Relaxed surfaces of NdCrO3 (Pnma)

Miller indices refer to the conventional cell with roughly a = 5.5 Å, b = 7.7 Å, c = 5.4 Å. A slab's termination, or an adsorbate's site, needn't be the most stable one. Unless it was free, the lattice is the bulk crystal's, which may come from another functional.

A (121) slab (16 Cr, 16 Nd and 48 O atoms), relaxed in r2SCAN+rVV10+U:
80
Lattice="7.7138 0 0 -0.1051 10.8929 0 0 0 26.0726" pbc="T T F"
O 3.816 1.775 7.972
O 7.65 3.62 7.993
O 3.935 7.231 8.026
O -0.074 9.034 8.037
O 1.976 5.318 8.646
Nd 5.766 2.717 8.926
Nd 1.965 2.798 8.885
Cr 3.93 0.167 8.991
O 5.9 0.313 9.013
Cr 0.092 5.236 8.993
Cr 3.839 5.611 9.006
Nd 2.031 8.157 9.015
O 1.941 10.562 8.97
Cr -0.012 10.655 8.985
Nd 5.873 8.012 9.08
O 5.828 5.476 9.205
O 0.408 1.504 10.101
O 3.744 3.855 10.05
O 0.246 6.976 10.051
O 4.129 9.323 10.057
O 3.707 1.074 10.63
O 0.233 4.322 10.63
O 3.592 6.558 10.605
O 7.471 9.767 10.633
O 5.853 2.62 11.283
Nd 1.819 0.058 11.609
Nd 5.763 0.088 11.556
O 5.808 7.736 11.646
Cr 0.059 2.678 11.676
Cr 3.934 2.729 11.672
Nd 5.978 5.363 11.709
Cr 0.019 8.109 11.671
Cr 3.881 8.173 11.67
O 1.945 8.557 11.667
Nd 2.065 5.299 11.813
O 1.996 2.767 12.043
O 7.563 1.08 12.8
O 4.138 4.339 12.777
O 0.299 6.526 12.798
O 4.22 9.693 12.865
O 7.404 3.87 13.207
O 4.166 1.59 13.273
O 3.61 7.038 13.275
O 7.486 9.224 13.296
O 1.914 10.796 14.029
Nd 1.844 8.264 14.26
O 1.964 5.007 14.405
Cr 0.029 5.39 14.403
Cr 3.89 5.454 14.402
O 5.816 5.827 14.426
Nd 5.645 8.201 14.364
Cr -0.025 10.835 14.4
Cr 3.851 10.886 14.396
Nd 2.195 2.612 14.464
Nd 5.966 2.582 14.517
O 5.875 0.05 14.79
O 0.308 1.596 15.443
O 4.152 3.796 15.439
O 3.677 9.241 15.443
O 0.317 7.005 15.467
O 3.606 1.166 15.972
O 7.494 4.24 16.016
O 3.664 6.588 16.021
O 0.166 9.708 16.022
O 5.795 8.088 16.867
Nd 5.75 5.552 16.992
O 5.829 2.358 17.06
Cr 0.085 2.504 17.081
Cr 3.921 2.909 17.088
O 1.968 3.002 17.103
Nd 1.878 5.407 17.058
Cr 0.071 7.952 17.067
Cr 3.818 8.327 17.079
Nd 5.858 10.846 17.146
Nd 1.944 10.765 17.187
O 1.934 8.246 17.427
O 3.984 4.53 18.036
O -0.025 6.332 18.046
O 0.199 0.895 18.101
O 3.973 9.944 18.08

A (100) slab (8 Cr, 8 Nd and 24 O atoms), relaxed in r2SCAN+rVV10+U:
40
Lattice="5.4172 0 0 0 7.6918 0 0 0 26.0842" pbc="T T F"
O 0.938 3.961 7.985
O 0.938 7.577 7.985
Nd 0.144 1.923 8.812
O 3.094 5.769 8.779
O 2.451 1.923 9.002
Cr 2.564 3.92 8.962
Cr 2.564 7.618 8.962
Nd 0.03 5.769 9.106
O 4.263 0.284 10.071
O 4.263 3.562 10.071
O 1.633 4.163 10.579
O 1.632 7.374 10.579
Nd 2.844 1.923 11.405
O 5.026 5.769 11.584
O 0.445 1.923 11.657
Cr 0.013 3.863 11.653
Cr 0.013 7.675 11.653
Nd 2.711 5.769 11.961
O 3.882 0.312 12.831
O 3.882 3.534 12.831
O 1.173 4.158 13.253
O 1.173 7.38 13.254
Nd 0.003 1.923 14.124
Cr 2.721 0.017 14.432
Cr 2.721 3.829 14.432
O 3.153 5.769 14.427
O 2.317 1.923 14.5
Nd 0.135 5.769 14.679
O 4.341 0.318 15.505
O 4.341 3.528 15.505
O 1.555 4.13 16.014
O 1.555 7.408 16.014
Nd 2.738 1.923 16.978
Cr 5.273 0.074 17.122
Cr 5.273 3.772 17.122
O 5.159 5.769 17.082
O 0.386 1.923 17.306
Nd 2.852 5.769 17.273
O 3.647 0.115 18.099
O 3.647 3.731 18.099

A (001) slab (8 Cr, 8 Nd and 24 O atoms), relaxed in r2SCAN+rVV10+U:
40
Lattice="5.4915 0 0 0 7.6918 0 0 0 25.9338" pbc="T T F"
O 3.693 3.958 7.978
O 3.693 7.579 7.978
O 5.457 1.923 8.604
Cr 5.335 0.038 8.944
Nd 2.988 1.923 8.925
Cr 5.335 3.807 8.944
Nd 2.649 5.769 8.872
O 0.134 5.769 9.131
O 1.566 0.271 10.053
O 1.566 3.575 10.052
O 4.393 0.293 10.553
O 4.393 3.553 10.553
O 2.915 5.769 11.162
Nd 0.314 1.923 11.546
Cr 2.766 3.861 11.619
Nd 5.342 5.769 11.603
Cr 2.766 7.676 11.619
O 2.689 1.923 12.028
O 1.203 4.197 12.761
O 1.203 7.341 12.761
O 3.949 4.197 13.172
O 3.949 7.341 13.173
O 5.435 1.923 13.906
Cr 0.02 3.861 14.314
Nd 2.597 5.769 14.331
Cr 0.02 7.677 14.315
Nd 3.06 1.923 14.387
O 0.169 5.769 14.771
O 1.647 0.293 15.38
O 1.647 3.553 15.38
O 4.312 0.271 15.881
O 4.312 3.575 15.881
O 2.88 5.769 16.803
Cr 2.59 0.039 16.99
Nd 0.242 1.923 17.009
Cr 2.59 3.807 16.99
Nd 5.395 5.769 17.062
O 2.711 1.923 17.33
O 0.947 3.959 17.955
O 0.947 7.579 17.956

A (121) slab (24 Cr, 24 Nd and 72 O atoms), relaxed in r2SCAN+rVV10+U with the first 48 atoms held:
120
Lattice="7.7138 0 0 -0.1051 10.8929 0 0 0 31.519" pbc="T T F"
O 7.496 1.103 12.807
O 4.145 4.322 12.773
O 0.323 6.553 12.803
O 4.226 9.675 12.866
O 7.397 3.888 13.206
O 4.233 1.568 13.266
O 3.586 7.011 13.27
O 7.478 9.241 13.299
O 1.927 10.842 13.957
Nd 5.601 8.233 14.305
Nd 1.82 8.287 14.251
O 1.982 4.975 14.376
Cr 0.053 5.416 14.398
Cr 3.909 5.416 14.398
O 5.837 5.857 14.42
Cr 0 10.863 14.398
Cr 3.857 10.863 14.398
Nd 5.999 2.545 14.545
Nd 2.218 2.6 14.491
O 5.787 10.883 14.839
O 0.341 1.591 15.497
O 4.233 3.822 15.526
O 3.586 9.265 15.53
O 0.422 6.945 15.589
O 3.593 1.157 15.93
O 7.496 4.28 15.993
O 3.674 6.51 16.022
O 0.323 9.73 15.989
O 5.837 8.111 16.68
Nd 1.797 5.502 17.028
Nd 5.73 5.556 16.974
O 5.892 2.245 17.099
Cr 0.105 2.685 17.121
Cr 3.962 2.685 17.121
O 2.032 3.126 17.143
Cr 0.053 8.132 17.121
Cr 3.909 8.132 17.121
Nd 6.022 10.762 17.214
Nd 2.089 10.708 17.268
O 1.982 8.153 17.562
O 0.428 1.091 18.249
O 4.145 9.753 18.22
O 4.331 4.214 18.313
O 7.496 6.534 18.253
O 3.692 1.549 18.716
O 7.583 3.78 18.746
O 4.233 6.999 18.712
O 7.397 9.319 18.653
O 3.796 1.779 7.961
O 7.632 3.626 7.986
O 3.929 7.225 8.022
O 7.622 9.032 8.03
O 1.96 5.329 8.613
Nd 5.742 2.729 8.91
Nd 1.943 2.803 8.871
Cr 3.916 0.169 8.978
O 5.885 0.321 8.999
Cr 0.083 5.238 8.992
Cr 3.818 5.609 9.003
Nd 2.018 8.154 9.006
O 1.927 10.563 8.953
Cr -0.029 10.654 8.973
Nd 5.861 8.006 9.079
O 5.813 5.461 9.217
O 0.231 6.98 10.048
O 0.395 1.508 10.1
O 3.695 3.857 10.06
O 4.118 9.322 10.051
O 3.698 1.076 10.618
O 0.255 4.323 10.627
O 3.564 6.562 10.595
O 7.45 9.77 10.624
O 5.847 2.651 11.251
Nd 5.743 0.1 11.541
Nd 1.797 0.076 11.583
O 5.797 7.729 11.641
Cr 0.049 2.685 11.679
Cr 3.933 2.72 11.674
Nd 5.989 5.354 11.717
Cr 0.014 8.119 11.664
Cr 3.863 8.164 11.659
O 1.935 8.574 11.656
Nd 2.077 5.283 11.83
O 1.992 2.731 12.078
O 2.023 5.371 19.441
Nd 1.938 2.819 19.689
Nd 5.74 2.747 19.802
Cr 0.082 5.382 19.845
Cr 3.965 5.417 19.84
O 5.931 0.373 19.878
Nd 2.218 8.026 19.936
O 1.974 10.421 19.863
Cr 0.046 10.83 19.86
Cr 3.896 10.876 19.855
Nd 5.986 8.002 19.978
O 5.881 5.451 20.268
O 0.451 1.539 20.924
O 3.759 3.779 20.892
O 0.317 7.026 20.901
O 4.173 9.225 20.895
O 3.62 6.593 21.419
O 3.783 1.122 21.471
O 0.319 4.245 21.459
O 7.505 9.672 21.468
O 5.916 2.641 22.302
Nd 5.868 0.096 22.44
Cr 0.197 2.493 22.516
Cr 3.932 2.864 22.527
O 5.843 7.781 22.52
Cr 0.099 7.933 22.541
Cr 3.938 8.34 22.546
Nd 1.891 10.841 22.513
Nd 2.072 5.299 22.648
Nd 5.986 5.373 22.609
O 1.983 8.432 22.566
O 2.055 2.773 22.906
O 0.086 0.877 23.497
O 4.096 4.475 23.533
O 4.002 9.962 23.489
O 0.218 6.323 23.558
